Relaxed structures from a DFT study of the Σ3 (11-1)/(-1-15)[1-10] asymmetric tilt grain boundary in diamond-cubic Si

They can include metastable forms and reference structures, such as a clean host or a free molecule. Learned potentials proposed many of the starting structures, and made any amorphous part.

One form of the boundary (Si124), relaxed in r2SCAN:
124
Lattice="7.6993 0 0.0009 -1.9248 10.0017 0.0008 -3.8173 -3.0654 33.2283" pbc="T T T"
Si 5.757 0.022 1.148
Si 1.872 6.684 1.133
Si 1.942 -0.034 1.205
Si 3.903 3.322 1.228
Si -0.023 3.368 1.174
Si 5.799 6.643 1.185
Si 3.838 7.766 1.841
Si 0.011 1.123 1.87
Si 1.944 4.457 1.881
Si 3.843 1.093 2.012
Si 5.789 4.471 2.088
Si -0.02 7.761 2.073
Si 0.011 1.126 4.192
Si 1.971 4.455 4.215
Si 3.83 7.767 4.174
Si 3.853 1.093 4.373
Si 5.807 4.5 4.488
Si -0.013 7.742 4.484
Si 1.903 2.246 5.037
Si 5.81 2.227 5.024
Si -2.009 8.932 5.04
Si 1.959 8.846 5.123
Si 3.812 5.612 5.164
Si 0.129 5.488 5.257
Si 6.664 -0.63 7.152
Si 5.874 1.656 7.255
Si 2.658 8.354 7.323
Si 1.775 2.667 7.352
Si 0.977 5.002 7.477
Si 3.112 6.056 7.452
Si 3.811 1.874 8.402
Si 0.013 1.898 8.65
Si 3.819 -0.385 9.161
Si -0.032 -0.338 9.247
Si 4.549 5.511 9.345
Si -0.567 5.429 9.357
Si 3.968 3.354 10.21
Si 1.916 -0.878 10.421
Si -0.07 3.385 10.397
Si 5.742 -0.736 10.521
Si -0.008 6.908 11.156
Si 3.945 6.985 11.156
Si 1.983 2.998 11.49
Si -1.948 2.876 11.657
Si 1.936 0.708 12.205
Si 5.762 0.661 12.388
Si 1.972 6.564 12.44
Si -1.893 6.629 12.563
Si -1.929 4.424 13.405
Si 1.973 4.4 13.365
Si 0.048 0.325 13.588
Si 3.806 0.31 13.607
Si 1.931 8.071 14.325
Si -1.885 8.109 14.39
Si 0.028 4.033 14.65
Si 3.864 4.038 14.711
Si 0.029 1.803 15.415
Si 3.847 1.794 15.438
Si 0.029 7.717 15.696
Si 3.864 7.738 15.679
Si 0.03 5.502 16.482
Si 3.864 5.531 16.521
Si -1.903 1.408 16.708
Si 1.931 1.438 16.747
Si -1.903 -0.798 17.55
Si 1.933 -0.778 17.533
Si -1.886 5.146 17.791
Si 1.932 5.137 17.814
Si -1.903 2.901 18.518
Si 1.933 2.907 18.579
Si 3.846 -1.169 18.839
Si 0.03 -1.131 18.904
Si -1.845 6.63 19.622
Si 1.914 6.615 19.641
Si 3.89 2.516 19.824
Si -0.012 2.54 19.864
Si 3.854 0.311 20.667
Si -0.01 0.375 20.79
Si -3.801 6.279 20.841
Si 0.025 6.232 21.024
Si 3.909 4.064 21.572
Si -0.022 3.941 21.739
Si -1.984 -0.045 22.073
Si 1.969 0.032 22.073
Si -3.78 7.675 22.708
Si 2.031 3.555 22.832
Si 0.045 7.818 22.808
Si -2.007 3.585 23.019
Si -2.587 1.429 23.884
Si 2.528 1.511 23.872
Si 1.993 7.278 23.982
Si -1.858 7.325 24.068
Si 1.949 5.042 24.58
Si -1.85 5.066 24.827
Si -1.151 0.884 25.777
Si 0.985 1.937 25.752
Si -0.697 -1.414 25.906
Si 0.187 4.273 25.877
Si -3.913 5.283 25.974
Si -4.703 7.569 26.077
Si 1.832 1.452 27.972
Si 0.002 -1.907 28.106
Si -1.851 1.328 28.065
Si 3.97 -1.992 28.189
Si -3.849 4.712 28.205
Si 0.059 4.694 28.192
Si 1.974 -0.802 28.745
Si -3.846 2.44 28.741
Si -1.892 5.846 28.856
Si -0.009 2.484 29.014
Si 1.95 5.814 29.037
Si -1.869 -0.827 29.055
Si -3.827 2.469 31.141
Si 1.981 -0.821 31.156
Si -1.882 5.846 31.217
Si 0.017 2.483 31.349
Si -1.877 -0.827 31.388
Si 1.95 5.816 31.359
Si -3.837 0.297 32.044
Si -1.941 3.618 32.001
Si 0.019 6.974 32.025
Si 0.089 0.256 32.096
Si 1.985 3.572 32.055
Si -3.796 6.917 32.081

One form of the boundary (Si132), relaxed in r2SCAN:
132
Lattice="7.6993 0 -0.0003 -1.9248 10.0017 0.0004 0.0082 2.436 34.8569" pbc="T T T"
Si 0.962 3.857 0.309
Si 4.812 3.867 0.332
Si 2.889 0.544 0.418
Si 6.735 0.546 0.407
Si -0.952 7.263 0.444
Si 2.877 7.265 0.44
Si 0.962 3.842 2.658
Si 4.813 3.851 2.675
Si 2.889 0.547 2.798
Si 6.736 0.549 2.781
Si -0.944 7.268 2.797
Si 2.87 7.267 2.795
Si 2.882 4.987 3.367
Si 6.743 4.989 3.364
Si 0.962 1.664 3.58
Si 4.815 1.667 3.584
Si 4.812 8.337 3.596
Si 0.965 8.362 3.691
Si 2.878 4.97 5.681
Si 6.745 4.985 5.675
Si 0.956 1.687 5.963
Si 4.823 1.691 5.965
Si 4.812 8.364 5.954
Si 0.967 8.395 6.1
Si 2.889 2.836 6.676
Si 6.74 2.859 6.67
Si 0.966 6.146 6.804
Si 4.813 6.143 6.76
Si -1.011 9.497 6.855
Si 2.942 9.501 6.858
Si -0.977 5.938 8.357
Si 2.907 5.92 8.364
Si 2.896 3.64 8.92
Si 6.736 3.662 8.911
Si -1.649 9.502 9.177
Si 3.582 9.492 9.178
Si -1.032 7.424 10.122
Si 2.968 7.413 10.125
Si 0.958 3.247 10.192
Si 4.824 3.227 10.202
Si 0.912 1.009 10.912
Si 4.869 0.993 10.917
Si 0.966 7.044 11.315
Si 4.822 6.907 11.445
Si 0.965 4.764 12.011
Si 4.819 4.667 12.087
Si 0.962 10.62 12.186
Si 4.819 10.669 12.321
Si 0.961 8.474 13.158
Si 4.82 8.467 13.187
Si 2.867 4.354 13.355
Si 6.765 4.358 13.367
Si 2.876 2.107 14.06
Si 6.756 2.136 14.152
Si -0.952 8.093 14.478
Si 2.884 8.09 14.459
Si 2.884 5.847 15.192
Si 6.746 5.849 15.202
Si 0.986 1.747 15.437
Si 4.796 1.766 15.41
Si -0.951 9.565 16.311
Si 2.885 9.572 16.277
Si 0.97 5.476 16.516
Si 4.81 5.48 16.5
Si 4.801 3.245 17.247
Si 0.979 3.24 17.263
Si 0.981 9.194 17.61
Si 4.802 9.199 17.594
Si 4.812 6.963 18.341
Si 0.971 6.959 18.357
Si 6.732 2.874 18.546
Si 2.897 2.867 18.58
Si 0.985 10.673 19.447
Si 4.796 10.692 19.42
Si -0.965 6.59 19.654
Si 2.898 6.592 19.665
Si 2.898 4.349 20.398
Si 6.734 4.346 20.378
Si -0.974 10.303 20.704
Si 2.906 10.332 20.797
Si -0.983 8.081 21.489
Si 2.914 8.085 21.501
Si 0.962 3.972 21.67
Si 4.82 3.965 21.699
Si 0.963 1.77 22.536
Si 4.82 1.819 22.67
Si 4.817 7.675 22.846
Si 0.963 7.772 22.77
Si 0.96 5.532 23.412
Si 4.816 5.395 23.542
Si 0.912 11.446 23.94
Si 4.87 11.43 23.945
Si 2.814 5.026 24.732
Si 6.813 5.015 24.735
Si 0.957 9.212 24.654
Si 4.824 9.192 24.665
Si 2.199 2.947 25.679
Si 7.43 2.937 25.68
Si -0.954 8.777 25.946
Si 2.885 8.799 25.937
Si 2.875 6.519 26.493
Si 6.759 6.501 26.499
Si 2.84 2.938 27.999
Si 6.793 2.942 28.002
Si 0.968 6.296 28.096
Si 4.815 6.293 28.052
Si -0.959 9.58 28.187
Si 2.893 9.603 28.181
Si 4.815 4.044 28.757
Si 0.97 4.075 28.903
Si 0.958 10.748 28.891
Si 4.826 10.752 28.894
Si -0.963 7.454 29.182
Si 2.904 7.469 29.176
Si 4.817 4.077 31.165
Si 0.97 4.102 31.261
Si 0.967 10.772 31.273
Si 4.82 10.775 31.277
Si -0.961 7.45 31.493
Si 2.899 7.452 31.49
Si 2.912 5.172 32.062
Si 6.725 5.171 32.06
Si -0.955 11.89 32.076
Si 2.892 11.892 32.059
Si 0.969 8.588 32.182
Si 4.819 8.597 32.199
Si 2.904 5.174 34.417
Si 6.733 5.176 34.412
Si -0.953 11.893 34.449
Si 2.892 11.895 34.439
Si 0.969 8.572 34.525
Si 4.819 8.582 34.548

One form of the boundary (Si120), relaxed in r2SCAN:
120
Lattice="7.6993 0 -0.0004 1.9248 10.0017 -0.0012 0.0119 -0.4235 31.7169" pbc="T T T"
Si 2.886 1.664 1.149
Si 6.739 1.668 1.16
Si 4.812 4.998 1.179
Si 8.662 4.993 1.183
Si 2.885 8.333 1.192
Si 6.738 8.339 1.208
Si 4.81 2.768 1.945
Si 0.965 2.758 1.963
Si 2.886 6.109 1.968
Si 6.737 6.108 1.968
Si 4.804 9.459 1.967
Si 8.669 9.461 1.97
Si 0.966 2.74 4.33
Si 4.81 2.766 4.3
Si 2.884 6.115 4.323
Si 6.738 6.109 4.321
Si 4.803 9.464 4.321
Si 8.672 9.467 4.324
Si 4.811 0.549 5.118
Si 2.886 3.878 5.082
Si 6.74 3.871 5.075
Si 4.813 7.249 5.078
Si 8.657 7.252 5.08
Si 0.965 0.527 5.214
Si 2.889 3.791 7.436
Si 6.742 3.772 7.428
Si 4.821 7.186 7.449
Si 4.811 0.476 7.492
Si 8.651 7.192 7.451
Si 0.968 0.439 7.648
Si 0.969 2.69 8.277
Si 4.815 2.69 8.251
Si 2.89 5.939 8.414
Si 6.742 5.916 8.397
Si 4.869 9.357 8.403
Si 8.608 9.364 8.4
Si 4.825 5.585 9.963
Si 8.657 5.578 9.959
Si 0.967 3.319 10.544
Si 4.816 3.32 10.523
Si 5.503 9.198 10.724
Si 7.976 9.196 10.719
Si 4.884 7.119 11.686
Si 8.601 7.116 11.667
Si 2.9 2.912 11.8
Si 6.733 2.903 11.798
Si 2.946 0.67 12.488
Si 6.692 0.665 12.479
Si 2.883 6.739 12.896
Si 6.751 6.613 13.004
Si 2.891 4.456 13.596
Si 6.739 4.37 13.656
Si 0.966 0.275 13.752
Si 4.823 0.337 13.877
Si 2.876 8.145 14.764
Si 6.761 8.156 14.769
Si 0.983 4.046 14.933
Si 4.799 4.047 14.939
Si 0.975 1.783 15.601
Si 4.809 1.813 15.69
Si 4.825 7.762 16.027
Si 8.66 7.792 16.116
Si 4.836 5.528 16.778
Si 8.652 5.529 16.783
Si 2.874 1.419 16.948
Si 6.759 1.43 16.953
Si 4.811 9.238 17.84
Si 8.668 9.299 17.965
Si 6.743 5.119 18.121
Si 2.895 5.205 18.061
Si 2.883 2.961 18.713
Si 6.752 2.836 18.821
Si 2.943 8.909 19.238
Si 6.689 8.904 19.229
Si 2.902 6.671 19.919
Si 6.735 6.663 19.917
Si 1.033 2.459 20.05
Si 4.751 2.456 20.031
Si 1.658 0.379 20.998
Si 4.132 0.377 20.993
Si 4.819 6.255 21.194
Si 8.668 6.256 21.173
Si 0.977 3.997 21.758
Si 4.81 3.989 21.754
Si 1.027 0.211 23.317
Si 4.766 0.218 23.313
Si 6.745 3.635 23.303
Si 2.892 3.659 23.319
Si 8.665 6.885 23.439
Si 4.82 6.885 23.466
Si 8.667 9.136 24.068
Si 4.824 9.099 24.225
Si 0.983 2.383 24.266
Si 4.814 2.388 24.268
Si 2.892 5.802 24.289
Si 6.745 5.784 24.28
Si 8.67 9.048 26.503
Si 0.977 2.322 26.637
Si 4.821 2.326 26.639
Si 2.895 5.704 26.642
Si 6.749 5.697 26.635
Si 4.824 9.026 26.599
Si 0.962 0.108 27.393
Si 4.832 0.111 27.395
Si 2.897 3.465 27.395
Si 6.75 3.459 27.393
Si 4.825 6.809 27.417
Si 8.668 6.835 27.387
Si 0.966 0.113 29.746
Si 2.897 3.467 29.749
Si 6.749 3.466 29.749
Si 4.83 0.116 29.75
Si 4.825 6.807 29.772
Si 8.669 6.816 29.754
Si 2.896 1.236 30.509
Si 6.749 1.241 30.525
Si 0.973 4.581 30.534
Si 4.823 4.576 30.537
Si 2.895 7.907 30.556
Si 6.748 7.911 30.568

One form of the boundary (Si66), relaxed in r2SCAN:
66
Lattice="3.8497 0 0 1.9248 10.0017 0.0009 0.9719 2.5683 34.8589" pbc="T T T"
Si 2.889 0.537 0.417
Si 0.981 3.871 0.351
Si 2.867 7.262 0.41
Si 0.986 3.867 2.702
Si 2.895 0.528 2.784
Si 2.851 7.266 2.766
Si 2.912 5.018 3.414
Si 0.978 1.653 3.547
Si 4.767 8.324 3.641
Si 2.949 5.035 5.731
Si 0.987 1.657 5.91
Si 4.732 8.317 6.041
Si 2.928 2.842 6.548
Si 4.883 6.029 6.687
Si 2.779 9.463 6.812
Si 3.222 3.569 8.738
Si 1.202 4.995 8.867
Si 2.436 9.545 9.179
Si 4.09 1.799 10.069
Si 4.362 8.588 10.209
Si 4.512 6.283 10.815
Si 2.2 1.912 11.426
Si 2.546 5.825 12.166
Si 4.25 9.747 12.244
Si 2.389 3.604 13.04
Si 2.34 9.369 13.496
Si 2.443 7.135 14.157
Si 4.315 3.199 14.37
Si 2.415 10.971 15.199
Si 4.362 6.787 15.473
Si 4.299 4.588 16.285
Si 4.343 10.585 16.494
Si 4.372 8.349 17.256
Si 2.374 4.224 17.603
Si 2.404 1.988 18.364
Si 2.447 7.986 18.574
Si 2.384 5.786 19.386
Si 4.331 1.602 19.66
Si 2.432 9.374 20.488
Si 4.304 5.438 20.702
Si 4.407 3.204 21.363
Si 4.358 8.969 21.818
Si 2.496 2.826 22.615
Si 4.2 6.748 22.693
Si 4.547 10.661 23.433
Si 2.234 6.29 24.044
Si 2.385 3.985 24.65
Si 2.656 10.774 24.79
Si 4.311 3.028 25.68
Si 5.545 7.578 25.991
Si 3.525 9.004 26.121
Si 3.968 3.11 28.047
Si 1.863 6.544 28.172
Si 3.818 9.731 28.311
Si 2.014 4.256 28.818
Si 5.759 10.916 28.948
Si 3.797 7.538 29.127
Si 1.98 4.249 31.218
Si 5.769 10.921 31.312
Si 3.835 7.555 31.444
Si 3.895 5.307 32.093
Si 3.851 12.045 32.075
Si 5.761 8.706 32.157
Si 3.88 5.311 34.449
Si 3.857 12.036 34.441
Si 5.765 8.702 34.508

One form of the boundary (Si68), relaxed in r2SCAN:
68
Lattice="3.8497 0 -0.0001 1.9248 10.0017 0 0.8904 -4.8216 35.9301" pbc="T T T"
Si 2.894 1.639 1.152
Si 4.817 5.002 1.183
Si 2.875 8.359 1.2
Si 0.97 2.754 1.914
Si 2.894 6.135 1.961
Si 4.797 9.445 2.016
Si 0.975 2.748 4.256
Si 2.911 6.15 4.321
Si 2.853 -0.563 4.384
Si 2.905 3.897 4.956
Si 0.919 0.557 5.168
Si 4.84 7.217 5.199
Si 2.916 3.89 7.279
Si 0.856 0.54 7.566
Si 4.868 7.19 7.621
Si 0.99 2.828 8.111
Si 2.97 6.007 8.332
Si 2.755 -0.569 8.4
Si 1.251 3.585 10.307
Si 3.087 4.994 10.496
Si 2.409 -0.475 10.756
Si 2.115 1.79 11.616
Si 0.483 -1.411 11.805
Si 2.546 6.295 12.427
Si 4.077 1.911 12.976
Si 4.212 -0.24 13.838
Si 4.428 5.838 13.771
Si 4.283 3.6 14.59
Si 2.303 -0.618 15.098
Si 4.308 7.147 15.763
Si 2.361 3.195 15.912
Si 2.388 0.992 16.801
Si 2.374 6.796 17.08
Si 2.347 4.564 17.824
Si 4.317 0.616 18.106
Si 4.291 -1.616 18.85
Si 4.276 4.188 19.129
Si 4.303 1.986 20.018
Si 2.356 -1.967 20.167
Si 4.361 5.798 20.832
Si 2.382 1.58 21.34
Si 2.452 5.421 22.092
Si 2.236 -0.658 22.159
Si 2.587 3.269 22.954
Si 4.118 -1.114 23.503
Si 6.181 6.591 24.125
Si 4.549 3.391 24.314
Si 4.255 5.656 25.174
Si 3.577 0.187 25.434
Si 5.413 1.595 25.623
Si 3.909 5.749 27.531
Si 3.694 -0.827 27.598
Si 5.674 2.352 27.82
Si 1.796 -2.01 28.309
Si 5.808 4.64 28.364
Si 3.748 1.291 28.651
Si 1.824 -2.037 30.732
Si 5.745 4.624 30.762
Si 3.759 1.284 30.974
Si 3.811 5.743 31.546
Si 3.753 -0.97 31.609
Si 5.689 2.432 31.674
Si 1.867 -4.265 33.915
Si 3.77 -0.955 33.969
Si 5.694 2.426 34.016
Si 3.789 -3.179 34.73
Si 1.847 0.178 34.747
Si 3.77 3.541 34.778
